Relaxed surfaces of SiBe15B2C6 (Imm2)

Miller indices refer to the conventional cell with roughly a = 6.2 Å, b = 6.2 Å, c = 8.8 Å. A slab's termination, or an adsorbate's site, needn't be the most stable one. Unless it was free, the lattice is the bulk crystal's, which may come from another functional.

A (101) slab (4 B, 30 Be, 12 C and 2 Si atoms), relaxed in r2SCAN with the first 24 atoms held:
48
Lattice="6.2529 0 0 -3.1138 5.4225 0 0 0 22.6618" pbc="T T F"
Be 3.152 0.011 9.423
Be 6.242 0.006 9.401
Be 1.593 2.698 9.429
Be 4.7 2.684 9.423
C 1.569 0.896 10.051
C 4.708 0.894 10.053
C 0.011 3.613 10.068
C 3.144 3.616 10.051
Be -1.607 4.55 10.639
Be 0.007 1.719 10.672
Be 3.156 1.793 10.703
Be 1.652 4.561 10.672
Be 1.596 0.911 11.97
Be 4.696 0.902 11.959
Si 0.036 3.599 11.978
Be 3.144 3.585 11.97
B 0.016 1.793 12.605
C 3.146 1.799 12.611
C -1.53 4.505 12.591
B 1.593 4.516 12.605
Be -3.11 5.42 13.232
Be 3.173 0.06 13.279
Be 4.667 2.641 13.279
Be 1.63 2.676 13.278
Si 3.123 1.812 6.837
Be -1.625 4.561 7.003
Be 0.051 1.73 7.055
Be 1.664 4.517 7.055
B -1.545 2.709 7.384
B 0.02 5.413 7.384
C 1.59 2.699 7.512
C -3.102 5.415 7.555
Be 0.006 3.616 7.941
Be 4.72 0.888 8.149
Be 1.563 0.846 8.205
Be 3.184 3.646 8.205
Be -1.539 4.511 14.547
Be 0.034 1.795 14.554
Be 3.134 1.805 14.587
Be 1.599 4.499 14.554
C -1.547 2.704 15.172
C 1.596 2.696 15.209
C -3.087 5.407 15.179
C 0.024 5.418 15.172
Be 1.579 0.888 15.646
Be 4.718 0.889 15.616
Be 0.03 3.603 15.625
Be 3.155 3.611 15.646

A (100) slab (8 B, 60 Be, 24 C and 4 Si atoms), relaxed in r2SCAN:
96
Lattice="6.2656 0 0 0 8.8429 0 0 0 26.2332" pbc="T T F"
Be 1.623 6.932 6.868
Be 4.643 6.932 6.868
C 0 7.873 6.94
C 3.133 7.897 6.942
Be 1.552 0.051 7.028
Be 4.714 0.051 7.028
Be 0 6.473 8.015
Si 3.133 4.407 8.219
B 1.561 5.486 8.277
B 4.705 5.486 8.277
Be 3.133 0.002 8.438
Be 3.133 6.692 8.359
C 1.567 1.107 8.511
C 4.698 1.107 8.511
Be 3.133 2.058 8.518
Be 0 8.753 8.492
Be 0 2.005 8.613
Be 0 4.513 8.603
C 0 3.315 9.945
C 3.133 3.314 9.945
Be 1.587 2.2 9.988
Be 4.678 2.2 9.988
Be 1.579 4.411 9.963
Be 4.687 4.411 9.963
Be 1.551 6.627 9.971
Be 4.714 6.627 9.971
C 3.133 7.679 10.01
Be 1.636 8.807 9.989
Be 4.629 8.807 9.989
C 0 7.714 10.093
Be 0 2.264 11.546
Be 0 4.394 11.487
Be 3.133 4.422 11.537
C 1.565 5.492 11.518
C 4.701 5.492 11.518
Be 0 6.533 11.527
Be 3.133 6.615 11.518
Si 0 0.003 11.599
B 1.579 1.092 11.581
B 4.687 1.092 11.581
Be 3.133 2.171 11.59
Be 3.133 8.794 11.581
Be 1.483 4.423 13.042
Be 4.783 4.423 13.042
Be 1.541 2.207 13.131
Be 4.724 2.207 13.131
C 0 3.3 13.096
C 3.133 3.3 13.101
Be 1.592 6.629 13.103
Be 4.674 6.629 13.103
C 0 7.721 13.132
C 3.133 7.722 13.137
Be 1.65 0.002 13.191
Be 4.615 0.002 13.191
Si 3.133 4.424 14.634
Be 0 6.592 14.643
Be 0 0 14.696
C 1.568 1.07 14.715
C 4.698 1.07 14.715
Be 3.133 2.111 14.706
Be 0 2.194 14.715
Be 0 4.372 14.652
B 1.554 5.514 14.652
B 4.712 5.514 14.652
Be 3.133 6.685 14.687
Be 3.133 8.816 14.746
C 3.133 3.292 16.14
C 0 3.258 16.224
Be 1.496 4.385 16.244
Be 4.769 4.385 16.244
Be 1.546 6.622 16.245
Be 4.72 6.622 16.245
Be 1.582 2.206 16.262
Be 4.684 2.206 16.262
C 0 7.735 16.289
C 3.133 7.736 16.288
Be 1.554 8.832 16.27
Be 4.712 8.832 16.27
Be 3.133 0.092 17.63
Be 3.133 6.427 17.62
Be 3.133 4.331 17.741
C 1.566 5.529 17.723
C 4.7 5.529 17.723
Be 0 6.48 17.715
Be 0 4.423 17.795
Be 0 2.27 17.875
B 1.572 1.064 17.956
B 4.693 1.064 17.956
Si 0 8.829 18.014
Be 3.133 2.052 18.218
Be 1.581 4.473 19.205
Be 4.685 4.473 19.205
C 0 3.476 19.291
C 3.133 3.452 19.293
Be 1.51 2.511 19.365
Be 4.756 2.511 19.365

A (101) slab (4 B, 30 Be, 12 C and 2 Si atoms), relaxed in r2SCAN with the first 24 atoms held:
48
Lattice="6.2529 0 0 -3.1138 5.4225 0 0 0 22.6969" pbc="T T F"
Be 0.005 1.782 9.429
Si 3.15 1.796 9.437
Be -1.557 4.521 9.418
Be 1.596 4.531 9.429
B -1.546 2.713 10.064
C 1.584 2.703 10.05
C -3.107 5.418 10.07
B 0.017 5.413 10.064
Be 1.528 0.838 10.738
Be 4.744 0.874 10.737
Be 0.004 3.618 10.691
Be 3.174 3.68 10.738
Be 3.152 0.011 11.98
Be 6.242 0.006 11.959
Be 1.593 2.698 11.986
Be 4.7 2.684 11.98
C 1.569 0.896 12.609
C 4.708 0.894 12.611
C 0.011 3.613 12.626
C 3.144 3.616 12.609
Be 0.007 1.719 13.23
Be -1.607 4.55 13.196
Be 1.652 4.561 13.23
Be 3.156 1.793 13.261
Be 1.549 0.887 7.015
Be 4.71 0.893 7.046
Be 0.005 3.617 6.954
Be 3.141 3.638 7.015
C -1.553 4.519 7.424
C 0.013 1.803 7.462
C 3.117 1.815 7.489
C 1.582 4.513 7.462
Be 1.513 2.744 8.079
Be -1.488 2.757 8.101
Be 0.007 5.34 8.101
Be -3.099 5.414 8.154
Be 1.58 0.922 14.533
Be 3.126 3.593 14.533
Be 4.715 0.891 14.573
Si 0.047 3.592 14.606
C 3.146 1.799 15.121
C -1.532 4.507 15.097
B 0.017 1.792 15.255
B 1.593 4.516 15.255
Be -3.052 5.387 15.649
Be 3.131 0.102 15.679
Be 1.684 2.645 15.735
Be 4.61 2.656 15.679

A (011) slab (4 B, 30 Be, 12 C and 2 Si atoms), relaxed in r2SCAN with the first 24 atoms held:
48
Lattice="6.2404 0 0 3.1202 5.4188 0 0 0 22.7122" pbc="T T F"
Be 3.12 1.806 9.481
Be 6.24 1.77 9.506
Be 4.645 4.562 9.54
Be 7.836 4.562 9.54
C 1.555 0.916 10.112
C 4.685 0.916 10.112
C 3.12 3.637 10.11
B 6.24 3.632 10.115
Be 3.12 0.03 10.74
Be 6.24 0.041 10.732
Be 1.561 2.709 10.735
Be 4.679 2.709 10.735
Be 1.525 0.867 11.973
Be 4.716 0.867 11.973
Be 6.24 3.647 12.016
Be 3.12 3.709 11.972
B 3.12 0.017 12.66
C 6.24 0.024 12.658
C 1.576 2.731 12.665
C 4.664 2.731 12.665
Si 3.12 1.813 13.315
Be 6.24 1.813 13.315
Be 4.679 4.545 13.326
Be 7.802 4.545 13.326
Be 3.12 0.116 7.046
Be 1.66 2.689 6.988
Be 4.58 2.689 6.988
Be 3.12 5.391 7.042
B 6.24 1.818 7.382
C 4.688 4.534 7.534
C 7.793 4.534 7.534
C 3.12 1.826 7.575
Be 1.541 0.935 8.204
Be 4.7 0.935 8.204
Si 6.24 3.594 8.161
Be 3.12 3.612 8.25
Be 6.24 0.009 14.588
Be 4.7 2.751 14.726
Be 7.781 2.751 14.726
Be 6.24 5.409 14.683
C 6.24 1.829 15.202
C 4.673 4.535 15.236
C 7.808 4.535 15.236
B 3.12 1.835 15.308
Be 1.515 0.892 15.704
Be 4.726 0.892 15.704
Be 6.24 3.649 15.71
Be 3.12 3.694 15.732

A (112) slab (8 B, 60 Be, 24 C and 4 Si atoms), relaxed in r2SCAN with the first 36 atoms held:
96
Lattice="6.2529 0 0 0.0252 8.8431 0 0 0 26.2527" pbc="T T F"
Be 6.257 6.606 11.548
Be 3.128 8.816 11.54
C 1.569 1.075 11.56
C 4.683 1.075 11.558
Be 3.12 2.106 11.591
Be 0.017 2.184 11.573
Si 3.15 4.395 11.574
Be 6.257 4.379 11.576
C 1.584 5.489 11.552
B 4.706 5.505 11.557
Be 3.173 6.684 11.551
Be 0.038 8.833 11.555
Be 1.556 2.18 13.113
Be 4.71 2.194 13.117
B 3.13 3.28 13.127
C 6.26 3.289 13.129
Be 1.593 6.601 13.137
Be 4.699 6.586 13.14
C 3.144 7.71 13.116
C 6.264 7.718 13.131
Be 1.652 8.84 13.078
Be 4.646 8.812 13.057
Be 1.528 4.362 13.189
Be 4.744 4.39 13.168
B 1.567 1.074 14.684
C 4.698 1.058 14.678
Be 3.118 2.175 14.674
Be 0.034 2.254 14.677
Be 3.152 4.402 14.681
Be 6.242 4.386 14.666
C 1.569 5.488 14.685
C 4.708 5.488 14.687
Be 6.259 6.518 14.717
Be 3.156 6.597 14.7
Si 0.036 8.807 14.7
Be 3.143 8.791 14.702
Be 4.865 2.766 6.373
B 3.185 3.442 6.648
Be 1.501 2.497 6.863
C 0.025 3.485 6.939
Be 1.56 4.484 6.966
Be 4.735 4.56 7.032
Be 3.323 1.867 7.645
B 1.605 1.047 8.199
Si 6.244 0.017 8.34
Be 6.168 2.283 8.326
Be 3.127 4.242 8.435
Be 0.029 4.405 8.448
C 4.699 1.031 8.493
C 1.596 5.474 8.511
C 4.715 5.511 8.508
Be 0.037 6.435 8.516
Be 3.149 6.374 8.596
Be 3.191 0.11 8.651
B 0.037 7.716 9.943
Be 1.589 2.2 9.962
Be 4.64 2.186 9.975
C 0.011 3.259 10.013
Be 1.524 4.358 9.961
Be 4.759 4.368 9.962
Be 1.591 6.602 9.982
Be 4.714 6.609 9.973
C 3.151 7.713 9.97
Be 1.61 8.822 9.988
C 3.112 3.302 10.077
Be 4.718 8.812 10.063
Be 1.588 4.4 16.195
Be 1.604 6.61 16.23
Be 4.682 6.604 16.223
C 3.156 7.687 16.209
B 6.267 7.677 16.244
Be 1.599 2.179 16.284
Be 4.665 2.184 16.289
C 0.018 3.301 16.287
C 3.132 3.305 16.275
Be 4.696 4.391 16.264
Be 1.644 8.778 16.299
Be 4.662 8.779 16.306
Be 0.068 4.544 17.645
Be 6.257 2.018 17.662
Be 3.117 0.017 17.825
C 1.568 1.118 17.792
C 4.682 1.109 17.77
Be 3.116 2.095 17.84
C 1.597 5.501 17.793
Be 3.16 6.688 17.815
Be 0.04 8.814 17.81
B 4.71 5.453 17.926
Be 6.263 6.605 17.916
Si 3.111 4.381 18.011
Be 1.583 8.82 19.243
Be 4.725 8.803 19.22
Be 1.597 6.839 19.283
Be 4.699 6.832 19.328
C 0.038 7.795 19.292
C 3.138 7.802 19.261
